Relaxed surfaces of Cs6Te12RhPd23 (Cm)

Miller indices refer to the conventional cell with roughly a = 26.4 Å, b = 8.7 Å, c = 9.5 Å, beta = 103.5°. A slab's termination, or an adsorbate's site, needn't be the most stable one. Unless it was free, the lattice is the bulk crystal's, which may come from another functional.

A (001) slab (6 Cs, 23 Pd, 1 Rh and 12 Te atoms), relaxed in RPBE with the first 33 atoms held:
42
Lattice="8.9671 0 0 4.4835 13.6456 0 0 0 25.8654" pbc="T T F"
Cs 6.676 0.001 7.456
Cs 2.213 4.52 7.504
Cs 6.697 9.126 7.501
Te 4.484 2.285 9.426
Te 4.484 6.828 9.422
Te 8.967 6.824 9.416
Te 8.967 11.36 9.429
Te 8.967 2.159 9.467
Te 4.484 11.488 9.457
Pd 4.484 0 10.803
Pd 2.239 2.193 10.819
Pd 6.728 2.193 10.819
Pd 4.484 4.548 10.804
Pd 8.967 4.515 10.76
Pd 6.727 6.823 10.806
Pd 11.207 6.823 10.806
Pd 4.484 9.138 10.759
Pd 8.967 9.098 10.805
Pd 6.719 11.459 10.819
Pd 11.215 11.459 10.819
Rh 4.484 13.643 10.94
Pd 2.225 4.506 12.545
Pd 6.742 4.506 12.545
Pd 4.484 6.835 12.528
Pd 8.967 6.818 12.533
Pd 6.709 9.14 12.546
Pd 11.226 9.14 12.546
Pd 2.266 0.004 12.583
Pd 6.701 0.004 12.583
Pd 4.484 2.278 12.584
Pd 8.967 2.325 12.6
Pd 4.484 11.319 12.603
Pd 8.967 11.365 12.58
Te -0.001 0 13.898
Te 4.482 4.577 13.917
Te 8.966 9.074 13.92
Te 8.97 4.6 13.982
Te 4.483 9.046 13.984
Te 8.967 13.643 14.011
Cs 2.235 2.295 15.882
Cs 6.726 6.822 15.912
Cs 11.219 11.352 15.884

A (001) slab with H added as an adsorbate (6 Cs, 1 H, 23 Pd, 1 Rh and 12 Te atoms), relaxed in RPBE with the first 33 atoms held:
43
Lattice="8.9671 0 0 4.4835 13.6456 0 0 0 25.8654" pbc="T T F"
Cs 2.236 2.296 7.485
Cs 6.727 6.824 7.451
Cs 11.218 11.354 7.477
Te 8.967 4.6 9.39
Te 4.484 9.046 9.387
Te 8.967 13.64 9.364
Te 0 -0.001 9.474
Te 4.484 4.58 9.456
Te 8.967 9.073 9.452
Pd 2.266 0.004 10.782
Pd 6.701 0.004 10.782
Pd 4.484 2.278 10.781
Pd 8.967 2.325 10.765
Pd 2.225 4.506 10.821
Pd 6.742 4.506 10.821
Pd 4.484 6.835 10.837
Pd 8.967 6.818 10.833
Pd 6.709 9.14 10.819
Pd 11.226 9.14 10.819
Pd 4.484 11.319 10.762
Pd 8.967 11.365 10.786
Rh 4.484 13.643 12.426
Pd 2.239 2.193 12.546
Pd 6.728 2.193 12.546
Pd 6.719 11.459 12.547
Pd 11.215 11.459 12.547
Pd 4.484 0 12.563
Pd 4.484 4.548 12.562
Pd 8.967 4.515 12.606
Pd 6.727 6.823 12.559
Pd 11.207 6.823 12.559
Pd 4.484 9.138 12.606
Pd 8.967 9.098 12.561
H 1.667 0.393 12.504
Te 8.935 2.187 13.934
Te 8.976 11.355 13.946
Te 4.477 11.476 13.923
Te 4.501 2.294 13.956
Te 4.483 6.823 13.954
Te 8.962 6.828 13.958
Cs 2.215 4.527 15.866
Cs 6.697 9.124 15.865
Cs 11.148 13.633 15.922

A (001) slab with H added as an adsorbate (6 Cs, 1 H, 23 Pd, 1 Rh and 12 Te atoms), relaxed in RPBE with the first 33 atoms held:
43
Lattice="8.9671 0 0 4.4835 13.6456 0 0 0 25.8654" pbc="T T F"
Cs 6.676 0.001 7.456
Cs 2.213 4.52 7.504
Cs 6.697 9.126 7.501
Te 4.484 2.285 9.426
Te 4.484 6.828 9.422
Te 8.967 6.824 9.416
Te 8.967 11.36 9.429
Te 8.967 2.159 9.467
Te 4.484 11.488 9.457
Pd 4.484 0 10.803
Pd 2.239 2.193 10.819
Pd 6.728 2.193 10.819
Pd 4.484 4.548 10.804
Pd 8.967 4.515 10.76
Pd 6.727 6.823 10.806
Pd 11.207 6.823 10.806
Pd 4.484 9.138 10.759
Pd 8.967 9.098 10.805
Pd 6.719 11.459 10.819
Pd 11.215 11.459 10.819
Rh 4.484 13.643 10.94
Pd 2.225 4.506 12.545
Pd 6.742 4.506 12.545
Pd 4.484 6.835 12.528
Pd 8.967 6.818 12.533
Pd 6.709 9.14 12.546
Pd 11.226 9.14 12.546
Pd 2.266 0.004 12.583
Pd 6.701 0.004 12.583
Pd 4.484 2.278 12.584
Pd 8.967 2.325 12.6
Pd 4.484 11.319 12.603
Pd 8.967 11.365 12.58
H 6.244 10.829 12.486
Te 8.961 0.02 13.909
Te 4.482 4.573 13.917
Te 8.994 9.069 13.94
Te 4.487 0.003 14.02
Te 8.971 4.598 13.984
Te 4.439 9.012 14.021
Cs 2.241 2.302 15.889
Cs 6.734 6.81 15.918
Cs 11.215 11.376 15.902
